Relaxed structures from a DFT study of F at the Σ11 (113)[1-10] symmetric tilt grain boundary in bcc Mo

They can include metastable forms and reference structures, such as a clean host or a free molecule. Learned potentials proposed many of the starting structures, and made any amorphous part.

A periodic cell (FMo168), relaxed in r2SCAN with the first 24 atoms held:
169
Lattice="6.6838 7.3892 0 -6.6838 7.3892 0 0 0 27.1508" pbc="T T T"
Mo -1.114 4.393 0.204
Mo 3.342 4.393 0.204
Mo -5.57 7.175 0.159
Mo -1.114 7.175 0.159
Mo 3.342 7.175 0.159
Mo 1.114 11.782 0.204
Mo -1.114 1.754 0.411
Mo -3.342 9.143 0.411
Mo 1.114 9.143 0.411
Mo -3.342 6.43 1.465
Mo 1.114 6.43 1.465
Mo 5.57 6.43 1.465
Mo -3.342 3.718 1.669
Mo 1.114 3.717 1.669
Mo -1.114 11.107 1.669
Mo -5.57 8.432 25.178
Mo -1.114 8.432 25.178
Mo 3.342 8.432 25.178
Mo 1.114 3.627 25.896
Mo -1.114 11.016 25.896
Mo 3.342 11.016 25.896
Mo -3.342 6.364 26.037
Mo 1.114 6.364 26.037
Mo 5.57 6.364 26.037
Mo -5.574 8.524 2.279
Mo -1.118 8.525 2.277
Mo 3.339 8.524 2.279
Mo -1.119 5.724 2.745
Mo 3.338 5.725 2.747
Mo 1.11 13.114 2.748
Mo -1.118 3.082 3.082
Mo -3.348 10.473 3.081
Mo 1.109 10.473 3.082
Mo -3.348 7.804 3.65
Mo 1.108 7.803 3.65
Mo 5.564 7.803 3.654
Mo -3.349 5.057 4.141
Mo 1.107 5.058 4.142
Mo -1.122 12.448 4.142
Mo 1.106 2.419 4.563
Mo -1.12 9.809 4.561
Mo 3.333 9.807 4.565
Mo -5.578 7.104 5.066
Mo -1.121 7.107 5.057
Mo 3.334 7.105 5.066
Mo -1.125 4.416 5.537
Mo 3.334 4.419 5.539
Mo 1.102 11.808 5.541
Mo -1.127 1.752 5.987
Mo -3.352 9.146 5.981
Mo 1.105 9.144 5.985
Mo 1.106 6.445 6.47
Mo 5.558 6.445 6.474
Mo -3.354 6.45 6.468
Mo -3.356 3.757 6.959
Mo 1.104 3.754 6.958
Mo -1.124 11.145 6.959
Mo -5.589 8.465 7.43
Mo -1.127 8.47 7.42
Mo 3.333 8.46 7.436
Mo -1.128 5.771 7.895
Mo 3.336 5.761 7.921
Mo 1.096 13.15 7.918
Mo -1.128 3.096 8.375
Mo -3.356 10.489 8.375
Mo 1.101 10.483 8.379
Mo -3.358 7.821 8.815
Mo 1.105 7.809 8.824
Mo 5.554 7.809 8.837
Mo -3.361 5.102 9.328
Mo 1.1 5.09 9.342
Mo -1.13 12.485 9.346
Mo 1.107 2.461 9.79
Mo -1.13 9.86 9.794
Mo 3.323 9.85 9.799
Mo -5.589 7.107 10.232
Mo -1.119 7.133 10.191
Mo 3.325 7.094 10.242
Mo -1.07 4.419 10.751
Mo 3.332 4.427 10.891
Mo 1.101 11.804 10.882
Mo -1.12 1.79 11.189
Mo 1.077 9.148 11.167
Mo -3.352 9.183 11.173
Mo -3.406 6.465 11.541
Mo 1.11 6.366 11.58
Mo 5.562 6.355 11.59
Mo 1.138 3.776 12.328
Mo 3.223 11.073 12.252
Mo -1.117 11.164 12.32
Mo -5.586 8.438 12.447
Mo -1.12 8.417 12.456
Mo 3.34 8.415 12.456
F -2.002 5.196 12.611
Mo 1.135 7.632 13.715
Mo 5.585 7.605 13.736
Mo -3.356 7.696 13.744
Mo -3.335 10.402 13.789
Mo 1.126 10.385 13.774
Mo -1.077 2.903 13.882
Mo 3.332 5.642 14.028
Mo 1.152 13.024 14.017
Mo -1.01 5.687 14.467
Mo -5.541 8.355 15.048
Mo 3.352 8.341 15.054
Mo -1.095 8.367 15.06
Mo 1.16 3.65 15.29
Mo 3.349 11.031 15.273
Mo -1.105 11.069 15.253
Mo -3.331 6.269 15.864
Mo 1.145 6.271 15.886
Mo 5.592 6.261 15.872
Mo -1.094 1.665 16.34
Mo 1.125 9.053 16.347
Mo -3.316 9.057 16.364
Mo -1.094 4.317 16.723
Mo 3.37 4.312 16.689
Mo 1.129 11.697 16.673
Mo -5.55 6.982 17.251
Mo -1.095 7.001 17.294
Mo 3.363 6.988 17.256
Mo 1.133 2.331 17.746
Mo -1.095 9.727 17.749
Mo 3.359 9.724 17.741
Mo -3.329 4.978 18.17
Mo 1.133 4.978 18.183
Mo -1.097 12.369 18.163
Mo -3.328 7.68 18.673
Mo 1.133 7.683 18.675
Mo 5.583 7.677 18.665
Mo -1.101 2.973 19.15
Mo -3.325 10.371 19.149
Mo 1.127 10.37 19.143
Mo -1.102 5.647 19.602
Mo 3.359 5.646 19.596
Mo 1.124 13.034 19.59
Mo -5.556 8.341 20.082
Mo -1.103 8.349 20.094
Mo 3.352 8.343 20.082
Mo 1.127 3.644 20.567
Mo -1.102 11.034 20.563
Mo 3.351 11.033 20.563
Mo -3.333 6.327 21.04
Mo 1.124 6.33 21.042
Mo 5.58 6.328 21.035
Mo -1.104 1.641 21.519
Mo -3.333 9.03 21.525
Mo 1.124 9.032 21.525
Mo -1.106 4.308 21.985
Mo 3.35 4.309 21.982
Mo 1.121 11.698 21.98
Mo -5.564 6.984 22.435
Mo -1.107 6.983 22.439
Mo 3.351 6.985 22.436
Mo 1.121 2.315 22.948
Mo -1.107 9.706 22.949
Mo 3.348 9.705 22.948
Mo -3.338 4.939 23.392
Mo 1.119 4.94 23.394
Mo -1.108 12.329 23.392
Mo -3.338 7.696 23.837
Mo 1.119 7.698 23.838
Mo 5.574 7.696 23.837
Mo -1.112 2.975 24.473
Mo -3.34 10.365 24.477
Mo 1.117 10.365 24.477
Mo -1.11 5.623 24.774
Mo 3.346 5.622 24.772
Mo 1.117 13.011 24.772

A periodic cell (FMo168), relaxed in r2SCAN with the first 24 atoms held:
169
Lattice="6.6838 7.3892 0 -6.6838 7.3892 0 0 0 27.1508" pbc="T T T"
Mo -1.114 4.393 0.204
Mo 3.342 4.393 0.204
Mo -5.57 7.175 0.159
Mo -1.114 7.175 0.159
Mo 3.342 7.175 0.159
Mo 1.114 11.782 0.204
Mo -1.114 1.754 0.411
Mo -3.342 9.143 0.411
Mo 1.114 9.143 0.411
Mo -3.342 6.43 1.465
Mo 1.114 6.43 1.465
Mo 5.57 6.43 1.465
Mo -3.342 3.718 1.669
Mo 1.114 3.717 1.669
Mo -1.114 11.107 1.669
Mo -5.57 8.432 25.178
Mo -1.114 8.432 25.178
Mo 3.342 8.432 25.178
Mo 1.114 3.627 25.896
Mo -1.114 11.016 25.896
Mo 3.342 11.016 25.896
Mo -3.342 6.364 26.037
Mo 1.114 6.364 26.037
Mo 5.57 6.364 26.037
Mo -5.573 8.513 2.282
Mo -1.117 8.514 2.28
Mo 3.339 8.513 2.282
Mo -1.116 5.712 2.745
Mo 3.339 5.711 2.746
Mo 1.111 13.1 2.746
Mo -1.118 3.064 3.084
Mo -3.347 10.454 3.081
Mo 1.11 10.454 3.08
Mo -3.347 7.781 3.653
Mo 1.109 7.781 3.654
Mo 5.564 7.779 3.655
Mo -3.348 5.034 4.137
Mo 1.109 5.034 4.138
Mo -1.12 12.423 4.139
Mo 1.108 2.393 4.561
Mo -1.12 9.783 4.56
Mo 3.336 9.782 4.561
Mo -5.578 7.074 5.064
Mo -1.12 7.073 5.06
Mo 3.336 7.074 5.064
Mo -1.122 4.384 5.532
Mo 3.334 4.385 5.536
Mo 1.105 11.774 5.536
Mo -1.123 1.713 5.995
Mo -3.351 9.104 5.99
Mo 1.106 9.103 5.99
Mo -3.35 6.405 6.471
Mo 1.106 6.404 6.473
Mo 5.561 6.405 6.477
Mo -3.353 3.712 6.949
Mo 1.107 3.712 6.953
Mo -1.125 11.103 6.954
Mo -5.579 8.413 7.427
Mo -1.124 8.418 7.416
Mo 3.33 8.41 7.428
Mo -1.124 5.714 7.905
Mo 3.333 5.712 7.917
Mo 1.1 13.102 7.912
Mo -1.124 3.035 8.367
Mo -3.351 10.431 8.373
Mo 1.101 10.433 8.368
Mo -3.357 7.745 8.837
Mo 1.102 7.742 8.84
Mo 5.558 7.738 8.847
Mo -3.359 5.034 9.331
Mo 1.103 5.034 9.342
Mo -1.129 12.424 9.348
Mo 1.102 2.389 9.773
Mo -1.127 9.782 9.767
Mo 3.328 9.777 9.77
Mo -5.588 7.041 10.25
Mo -1.128 7.054 10.213
Mo 3.326 7.035 10.256
Mo -1.129 4.367 10.79
Mo 3.333 4.357 10.842
Mo 1.092 11.751 10.829
Mo -1.129 1.713 11.177
Mo -3.348 9.098 11.166
Mo 1.095 9.103 11.152
Mo -3.371 6.314 11.613
Mo 1.108 6.31 11.641
Mo 5.552 6.302 11.626
Mo 1.113 3.676 12.236
Mo 3.302 11.079 12.228
Mo -1.119 11.11 12.261
Mo -5.573 8.377 12.456
Mo -1.127 8.408 12.452
Mo 3.32 8.39 12.463
Mo -1.206 5.736 13.046
Mo 3.302 5.638 13.522
Mo 1.131 13.032 13.526
Mo -1.149 2.917 13.636
Mo -3.349 10.385 13.739
Mo 1.106 10.403 13.725
Mo -3.362 7.629 13.788
Mo 5.561 7.609 13.765
Mo 1.136 7.694 13.764
F -0.243 5.136 14.887
Mo -5.567 8.385 15.056
Mo -1.105 8.377 15.057
Mo 3.364 8.409 15.066
Mo -3.366 3.738 15.19
Mo -1.109 11.122 15.196
Mo 1.236 3.646 15.266
Mo -3.338 6.324 15.922
Mo 5.581 6.314 15.908
Mo 1.178 6.416 15.957
Mo -1.105 1.744 16.326
Mo -3.304 9.1 16.346
Mo 1.126 9.136 16.339
Mo 3.359 4.365 16.634
Mo 1.125 11.766 16.625
Mo -1.156 4.368 16.763
Mo -5.552 7.038 17.259
Mo 3.361 7.05 17.267
Mo -1.107 7.075 17.313
Mo 1.135 2.405 17.718
Mo -1.095 9.801 17.722
Mo 3.352 9.793 17.729
Mo -3.33 5.032 18.169
Mo 1.133 5.043 18.183
Mo -1.098 12.427 18.163
Mo -3.332 7.746 18.688
Mo 5.586 7.744 18.675
Mo 1.13 7.754 18.696
Mo -1.099 3.03 19.143
Mo -3.327 10.418 19.138
Mo 1.129 10.422 19.142
Mo -1.1 5.699 19.611
Mo 3.36 5.691 19.586
Mo 1.12 13.08 19.584
Mo -5.561 8.388 20.072
Mo -1.101 8.396 20.087
Mo 3.361 8.391 20.077
Mo -3.333 3.684 20.558
Mo 1.129 3.686 20.557
Mo -1.104 11.074 20.556
Mo -3.334 6.365 21.042
Mo 1.126 6.371 21.044
Mo 5.582 6.366 21.037
Mo -1.102 1.678 21.527
Mo -3.334 9.07 21.529
Mo 1.123 9.071 21.533
Mo -1.105 4.336 21.979
Mo 3.352 4.339 21.974
Mo 1.12 11.728 21.977
Mo -5.563 7.012 22.432
Mo -1.108 7.013 22.439
Mo 3.349 7.011 22.432
Mo 1.123 2.337 22.945
Mo -1.108 9.729 22.948
Mo 3.35 9.727 22.946
Mo -3.337 4.96 23.389
Mo 1.119 4.96 23.39
Mo -1.109 12.35 23.388
Mo -3.338 7.716 23.841
Mo 1.119 7.718 23.841
Mo 5.574 7.715 23.837
Mo -1.113 2.99 24.477
Mo -3.34 10.381 24.478
Mo 1.117 10.381 24.477
Mo -1.11 5.632 24.772
Mo 3.346 5.633 24.77
Mo 1.117 13.022 24.771

A slab (FMo168), relaxed in r2SCAN with the first 24 atoms held:
169
Lattice="6.6838 7.3892 0 -6.6838 7.3892 0 0 0 38.97" pbc="T T F"
Mo -5.569 8.437 18.043
Mo -1.113 8.437 18.043
Mo 3.343 8.437 18.043
Mo 1.115 3.625 18.766
Mo -1.113 11.015 18.766
Mo 3.343 11.015 18.766
Mo -3.341 6.361 18.899
Mo 1.115 6.361 18.899
Mo 5.571 6.361 18.899
Mo -1.113 4.411 20.211
Mo 3.343 4.411 20.211
Mo -5.569 7.198 20.186
Mo -1.113 7.197 20.186
Mo 3.343 7.198 20.186
Mo 1.115 11.8 20.211
Mo -1.113 1.77 20.384
Mo -3.341 9.159 20.384
Mo 1.115 9.159 20.384
Mo -3.341 6.44 21.475
Mo 1.115 6.44 21.475
Mo 5.571 6.44 21.475
Mo -3.341 3.725 21.682
Mo 1.115 3.724 21.682
Mo -1.113 11.114 21.682
Mo -3.337 7.731 6.513
Mo 1.119 7.731 6.512
Mo 5.575 7.731 6.513
Mo -1.109 2.904 6.932
Mo -3.337 10.294 6.932
Mo 1.119 10.294 6.932
Mo -1.108 5.603 7.366
Mo 3.348 5.603 7.366
Mo 1.12 12.992 7.366
Mo -5.564 8.33 7.699
Mo -1.108 8.329 7.699
Mo 3.348 8.33 7.699
Mo 1.121 3.623 8.156
Mo -1.107 11.013 8.156
Mo 3.349 11.013 8.156
Mo -3.335 6.353 8.604
Mo 1.121 6.353 8.604
Mo 5.576 6.353 8.604
Mo -1.106 1.694 9.157
Mo -3.334 9.083 9.157
Mo 1.121 9.083 9.157
Mo -1.106 4.375 9.605
Mo 3.35 4.375 9.605
Mo 1.122 11.764 9.605
Mo -5.563 7.046 10.102
Mo -1.107 7.046 10.102
Mo 3.349 7.046 10.102
Mo 1.121 2.327 10.552
Mo -1.107 9.716 10.552
Mo 3.349 9.716 10.552
Mo -3.336 5.001 11.034
Mo 1.12 5.001 11.034
Mo -1.108 12.391 11.034
Mo -3.337 7.682 11.515
Mo 1.119 7.682 11.515
Mo 5.575 7.682 11.515
Mo -1.108 2.987 12.008
Mo -3.336 10.376 12.008
Mo 1.12 10.376 12.008
Mo -1.109 5.665 12.464
Mo 3.347 5.665 12.464
Mo 1.119 13.055 12.464
Mo -5.564 8.362 12.944
Mo -1.109 8.362 12.944
Mo 3.347 8.361 12.944
Mo 1.119 3.651 13.4
Mo -1.109 11.041 13.4
Mo 3.346 11.041 13.4
Mo -3.337 6.345 13.88
Mo 1.119 6.345 13.88
Mo 5.575 6.345 13.88
Mo -1.11 1.652 14.369
Mo -3.337 9.042 14.369
Mo 1.118 9.042 14.368
Mo -1.11 4.323 14.841
Mo 3.346 4.323 14.841
Mo 1.118 11.712 14.841
Mo -5.566 7 15.293
Mo -1.11 7 15.293
Mo 3.345 7 15.293
Mo 1.118 2.324 15.811
Mo -1.11 9.713 15.811
Mo 3.346 9.713 15.811
Mo -3.339 4.944 16.243
Mo 1.116 4.943 16.243
Mo -1.112 12.333 16.243
Mo -3.34 7.697 16.695
Mo 1.116 7.697 16.695
Mo 5.572 7.697 16.695
Mo -1.113 2.979 17.333
Mo -3.341 10.368 17.334
Mo 1.115 10.368 17.333
Mo -1.112 5.627 17.643
Mo 3.344 5.627 17.643
Mo 1.116 13.016 17.643
Mo -5.568 8.527 22.309
Mo -1.112 8.526 22.312
Mo 3.343 8.525 22.312
Mo -1.113 5.726 22.775
Mo 3.342 5.726 22.775
Mo 1.115 13.117 22.776
Mo -1.112 3.085 23.091
Mo -3.341 10.475 23.09
Mo 1.115 10.475 23.092
Mo -3.34 7.81 23.676
Mo 1.115 7.809 23.678
Mo 5.571 7.81 23.677
Mo -3.338 5.065 24.157
Mo 1.115 5.067 24.157
Mo -1.114 12.454 24.157
Mo 1.116 2.425 24.596
Mo -1.111 9.813 24.593
Mo 3.344 9.813 24.593
Mo -5.567 7.105 25.094
Mo -1.111 7.109 25.101
Mo 3.343 7.108 25.101
Mo -1.113 4.417 25.575
Mo 3.343 4.417 25.575
Mo 1.115 11.805 25.572
Mo -1.111 1.754 26.012
Mo -3.34 9.143 26.012
Mo 1.116 9.143 26.011
Mo -3.34 6.446 26.494
Mo 1.116 6.445 26.499
Mo 5.572 6.446 26.494
Mo -3.339 3.763 26.972
Mo 1.116 3.766 26.965
Mo -1.112 11.152 26.972
Mo -5.568 8.462 27.463
Mo -1.112 8.454 27.46
Mo 3.345 8.454 27.46
Mo 1.117 13.167 27.947
Mo -1.103 5.778 27.951
Mo 3.336 5.778 27.951
Mo -1.108 3.098 28.419
Mo -3.342 10.488 28.418
Mo 1.116 10.49 28.413
Mo -3.335 7.819 28.867
Mo 1.117 7.827 28.873
Mo 5.569 7.82 28.867
Mo 1.117 5.134 29.388
Mo -3.337 5.154 29.36
Mo -1.114 12.543 29.361
Mo 1.117 2.427 29.782
Mo -1.108 9.854 29.813
Mo 3.342 9.854 29.814
Mo -5.568 7.119 30.36
Mo -1.096 7.125 30.38
Mo 3.328 7.125 30.38
Mo -1.107 4.376 30.795
Mo 3.339 4.376 30.794
Mo 1.116 11.795 30.808
Mo -1.096 1.723 31.266
Mo -3.356 9.112 31.266
Mo 1.116 9.102 31.285
Mo -3.339 6.376 31.597
Mo 1.117 6.409 31.646
Mo 5.573 6.376 31.596
Mo -1.118 11.069 32.026
Mo 3.349 11.07 32.026
Mo 1.116 3.667 32.138
Mo -1.13 8.542 32.47
Mo 3.36 8.542 32.47
Mo -5.569 8.567 32.474
F 1.116 5.284 33.444

A slab (FMo168), relaxed in r2SCAN with the first 24 atoms held:
169
Lattice="6.6838 7.3892 0 -6.6838 7.3892 0 0 0 38.97" pbc="T T F"
Mo -5.569 8.437 18.043
Mo -1.113 8.437 18.043
Mo 3.343 8.437 18.043
Mo 1.115 3.625 18.766
Mo -1.113 11.015 18.766
Mo 3.343 11.015 18.766
Mo -3.341 6.361 18.899
Mo 1.115 6.361 18.899
Mo 5.571 6.361 18.899
Mo -1.113 4.411 20.211
Mo 3.343 4.411 20.211
Mo -5.569 7.198 20.186
Mo -1.113 7.197 20.186
Mo 3.343 7.198 20.186
Mo 1.115 11.8 20.211
Mo -1.113 1.77 20.384
Mo -3.341 9.159 20.384
Mo 1.115 9.159 20.384
Mo -3.341 6.44 21.475
Mo 1.115 6.44 21.475
Mo 5.571 6.44 21.475
Mo -3.341 3.725 21.682
Mo 1.115 3.724 21.682
Mo -1.113 11.114 21.682
Mo -3.343 7.728 6.512
Mo 1.113 7.728 6.513
Mo 5.569 7.728 6.512
Mo -1.115 2.901 6.932
Mo -3.343 10.291 6.932
Mo 1.113 10.291 6.932
Mo -1.114 5.6 7.366
Mo 3.342 5.6 7.366
Mo 1.114 12.989 7.366
Mo -5.57 8.327 7.699
Mo -1.114 8.327 7.699
Mo 3.342 8.327 7.699
Mo 1.115 3.62 8.156
Mo -1.113 11.01 8.156
Mo 3.343 11.01 8.156
Mo -3.341 6.35 8.604
Mo 1.115 6.35 8.604
Mo 5.571 6.35 8.604
Mo -1.112 1.691 9.157
Mo -3.34 9.08 9.157
Mo 1.116 9.081 9.157
Mo -1.112 4.372 9.605
Mo 3.344 4.372 9.605
Mo 1.116 11.761 9.605
Mo -5.568 7.043 10.102
Mo -1.113 7.043 10.102
Mo 3.343 7.043 10.102
Mo 1.115 2.325 10.552
Mo -1.112 9.714 10.552
Mo 3.344 9.714 10.552
Mo -3.341 4.999 11.034
Mo 1.115 4.999 11.034
Mo -1.113 12.388 11.034
Mo -3.341 7.679 11.515
Mo 1.114 7.679 11.515
Mo 5.57 7.679 11.515
Mo -1.113 2.984 12.008
Mo -3.341 10.374 12.008
Mo 1.115 10.374 12.008
Mo -1.113 5.663 12.464
Mo 3.342 5.663 12.464
Mo 1.114 13.053 12.464
Mo -5.568 8.36 12.944
Mo -1.113 8.36 12.944
Mo 3.343 8.36 12.944
Mo 1.115 3.65 13.4
Mo -1.113 11.039 13.4
Mo 3.343 11.039 13.4
Mo -3.341 6.343 13.88
Mo 1.115 6.343 13.88
Mo 5.571 6.343 13.88
Mo -1.113 1.651 14.368
Mo -3.341 9.04 14.368
Mo 1.115 9.04 14.368
Mo -1.113 4.321 14.841
Mo 3.343 4.321 14.841
Mo 1.115 11.711 14.841
Mo -5.569 6.999 15.293
Mo -1.113 6.999 15.293
Mo 3.343 6.999 15.293
Mo 1.115 2.323 15.811
Mo -1.113 9.712 15.811
Mo 3.343 9.712 15.811
Mo -3.342 4.942 16.243
Mo 1.115 4.942 16.243
Mo -1.113 12.332 16.243
Mo -3.342 7.696 16.695
Mo 1.114 7.696 16.695
Mo 5.57 7.696 16.695
Mo -1.114 2.978 17.333
Mo -3.342 10.368 17.334
Mo 1.114 10.368 17.334
Mo -1.113 5.626 17.643
Mo 3.343 5.626 17.643
Mo 1.115 13.016 17.643
Mo -5.568 8.527 22.312
Mo -1.112 8.528 22.312
Mo 3.344 8.528 22.312
Mo -1.113 5.727 22.774
Mo 3.342 5.727 22.774
Mo 1.115 13.117 22.773
Mo -1.112 3.088 23.094
Mo -3.341 10.477 23.094
Mo 1.115 10.479 23.096
Mo -3.341 7.812 23.675
Mo 1.115 7.812 23.676
Mo 5.571 7.811 23.675
Mo -3.34 5.068 24.159
Mo 1.115 5.069 24.159
Mo -1.114 12.458 24.159
Mo 1.116 2.428 24.594
Mo -1.113 9.815 24.593
Mo 3.345 9.814 24.593
Mo -5.568 7.109 25.1
Mo -1.112 7.112 25.1
Mo 3.343 7.112 25.1
Mo -1.113 4.419 25.575
Mo 3.342 4.418 25.575
Mo 1.115 11.804 25.571
Mo -1.112 1.756 26.015
Mo -3.341 9.146 26.015
Mo 1.116 9.144 26.015
Mo -3.34 6.447 26.49
Mo 1.116 6.449 26.491
Mo 5.571 6.446 26.491
Mo -3.34 3.763 26.974
Mo 1.116 3.765 26.973
Mo -1.113 11.152 26.973
Mo -5.569 8.462 27.459
Mo -1.115 8.456 27.461
Mo 3.347 8.456 27.461
Mo -1.113 5.778 27.945
Mo 3.345 5.778 27.945
Mo 1.116 13.176 27.955
Mo -1.107 3.104 28.419
Mo -3.346 10.493 28.419
Mo 1.115 10.488 28.414
Mo -3.345 7.826 28.872
Mo 1.116 7.825 28.867
Mo 5.577 7.826 28.872
Mo -3.336 5.15 29.366
Mo 1.115 5.147 29.362
Mo -1.117 12.539 29.366
Mo 1.116 2.471 29.825
Mo -1.117 9.858 29.814
Mo 3.348 9.859 29.814
Mo -5.569 7.086 30.336
Mo -1.124 7.131 30.365
Mo 3.353 7.131 30.365
Mo -1.097 4.4 30.822
Mo 3.327 4.4 30.822
Mo 1.115 11.766 30.812
Mo -1.084 1.711 31.261
Mo -3.37 9.101 31.261
Mo 1.115 9.103 31.273
Mo -3.393 6.386 31.597
Mo 1.115 6.385 31.604
Mo 5.623 6.385 31.597
Mo -1.11 11.06 32.032
Mo 3.338 11.06 32.031
Mo 1.113 3.761 32.108
Mo -1.114 8.498 32.452
Mo 3.342 8.497 32.452
Mo -5.569 8.591 32.512
F 1.112 2.737 33.955

A slab (FMo167), relaxed in r2SCAN with the first 24 atoms held:
168
Lattice="6.6838 7.3892 0 -6.6838 7.3892 0 0 0 38.97" pbc="T T F"
Mo -5.569 8.437 18.043
Mo -1.113 8.437 18.043
Mo 3.343 8.437 18.043
Mo 1.115 3.625 18.766
Mo -1.113 11.015 18.766
Mo 3.343 11.015 18.766
Mo -3.341 6.361 18.899
Mo 1.115 6.361 18.899
Mo 5.571 6.361 18.899
Mo -1.113 4.411 20.211
Mo 3.343 4.411 20.211
Mo -5.569 7.198 20.186
Mo -1.113 7.197 20.186
Mo 3.343 7.198 20.186
Mo 1.115 11.8 20.211
Mo -1.113 1.77 20.384
Mo -3.341 9.159 20.384
Mo 1.115 9.159 20.384
Mo -3.341 6.44 21.475
Mo 1.115 6.44 21.475
Mo 5.571 6.44 21.475
Mo -3.341 3.725 21.682
Mo 1.115 3.724 21.682
Mo -1.113 11.114 21.682
Mo -3.343 7.728 6.512
Mo 1.113 7.728 6.512
Mo 5.569 7.728 6.512
Mo -1.115 2.901 6.932
Mo -3.343 10.291 6.932
Mo 1.113 10.291 6.932
Mo -1.114 5.6 7.366
Mo 3.342 5.6 7.366
Mo 1.113 12.989 7.366
Mo -5.57 8.327 7.699
Mo -1.114 8.327 7.699
Mo 3.342 8.326 7.699
Mo 1.115 3.621 8.156
Mo -1.113 11.01 8.156
Mo 3.342 11.01 8.156
Mo -3.341 6.35 8.604
Mo 1.114 6.35 8.604
Mo 5.57 6.35 8.604
Mo -1.112 1.691 9.156
Mo -3.34 9.081 9.156
Mo 1.116 9.081 9.156
Mo -1.112 4.372 9.604
Mo 3.344 4.372 9.604
Mo 1.116 11.761 9.605
Mo -5.569 7.043 10.102
Mo -1.113 7.043 10.102
Mo 3.343 7.043 10.102
Mo 1.115 2.324 10.552
Mo -1.113 9.714 10.552
Mo 3.343 9.714 10.552
Mo -3.341 4.999 11.034
Mo 1.115 4.999 11.034
Mo -1.113 12.388 11.034
Mo -3.342 7.679 11.515
Mo 1.114 7.679 11.515
Mo 5.57 7.679 11.515
Mo -1.113 2.984 12.008
Mo -3.341 10.374 12.008
Mo 1.115 10.374 12.008
Mo -1.114 5.663 12.464
Mo 3.342 5.663 12.464
Mo 1.114 13.053 12.464
Mo -5.569 8.36 12.944
Mo -1.113 8.36 12.944
Mo 3.343 8.36 12.944
Mo 1.115 3.65 13.4
Mo -1.113 11.039 13.4
Mo 3.343 11.039 13.4
Mo -3.341 6.343 13.88
Mo 1.115 6.343 13.88
Mo 5.571 6.343 13.88
Mo -1.113 1.651 14.368
Mo -3.341 9.04 14.368
Mo 1.115 9.04 14.368
Mo -1.113 4.322 14.841
Mo 3.343 4.321 14.841
Mo 1.114 11.711 14.841
Mo -5.569 6.999 15.293
Mo -1.113 6.999 15.293
Mo 3.343 6.999 15.293
Mo 1.115 2.323 15.811
Mo -1.113 9.712 15.811
Mo 3.343 9.712 15.811
Mo -3.342 4.942 16.244
Mo 1.114 4.942 16.243
Mo -1.114 12.332 16.243
Mo -3.341 7.696 16.695
Mo 1.115 7.696 16.695
Mo 5.571 7.696 16.695
Mo -1.114 2.978 17.334
Mo -3.342 10.368 17.334
Mo 1.114 10.367 17.334
Mo -1.113 5.626 17.642
Mo 3.343 5.626 17.642
Mo 1.115 13.016 17.642
Mo -5.568 8.526 22.316
Mo -1.113 8.53 22.31
Mo 3.346 8.53 22.31
Mo -1.113 5.727 22.771
Mo 3.342 5.728 22.771
Mo 1.115 13.12 22.768
Mo -1.111 3.087 23.095
Mo -3.343 10.476 23.095
Mo 1.116 10.479 23.098
Mo -3.34 7.811 23.675
Mo 1.115 7.814 23.672
Mo 5.572 7.811 23.675
Mo -3.339 5.067 24.163
Mo 1.115 5.066 24.161
Mo -1.113 12.457 24.163
Mo 1.116 2.424 24.599
Mo -1.113 9.814 24.592
Mo 3.346 9.814 24.592
Mo -5.568 7.105 25.106
Mo -1.112 7.111 25.095
Mo 3.344 7.111 25.096
Mo -1.112 4.42 25.572
Mo 3.342 4.42 25.572
Mo 1.115 11.809 25.559
Mo -1.116 1.754 26.016
Mo -3.336 9.144 26.017
Mo 1.116 9.142 26.007
Mo -3.345 6.45 26.496
Mo 1.117 6.452 26.484
Mo 5.576 6.45 26.496
Mo -3.348 3.762 26.977
Mo 1.116 3.758 26.979
Mo -1.103 11.151 26.977
Mo -5.568 8.468 27.47
Mo -1.116 8.458 27.455
Mo 3.348 8.457 27.455
Mo -1.113 5.779 27.938
Mo 3.346 5.779 27.939
Mo 1.116 13.182 27.971
Mo -1.1 3.106 28.409
Mo -3.352 10.496 28.407
Mo 1.116 10.497 28.399
Mo -3.333 7.831 28.883
Mo 1.116 7.826 28.864
Mo 5.567 7.832 28.883
Mo 1.115 5.138 29.33
Mo -3.332 5.153 29.368
Mo -1.12 12.542 29.368
Mo -1.125 9.854 29.818
Mo 3.357 9.854 29.818
Mo 1.116 2.425 29.88
Mo -5.568 7.104 30.355
Mo -1.096 7.113 30.355
Mo 3.326 7.113 30.354
Mo -1.098 4.406 30.805
Mo 3.329 4.407 30.805
Mo 1.115 11.774 30.818
Mo -1.162 1.687 31.19
Mo -3.291 9.078 31.188
Mo 1.115 9.131 31.262
Mo 1.114 6.339 31.597
Mo -3.343 6.408 31.581
Mo 5.575 6.407 31.58
Mo -1.105 11.07 32.037
Mo 3.333 11.069 32.035
Mo 1.115 3.806 32.119
Mo -1.096 8.525 32.448
Mo 3.328 8.523 32.448
F 1.117 3.194 33.904
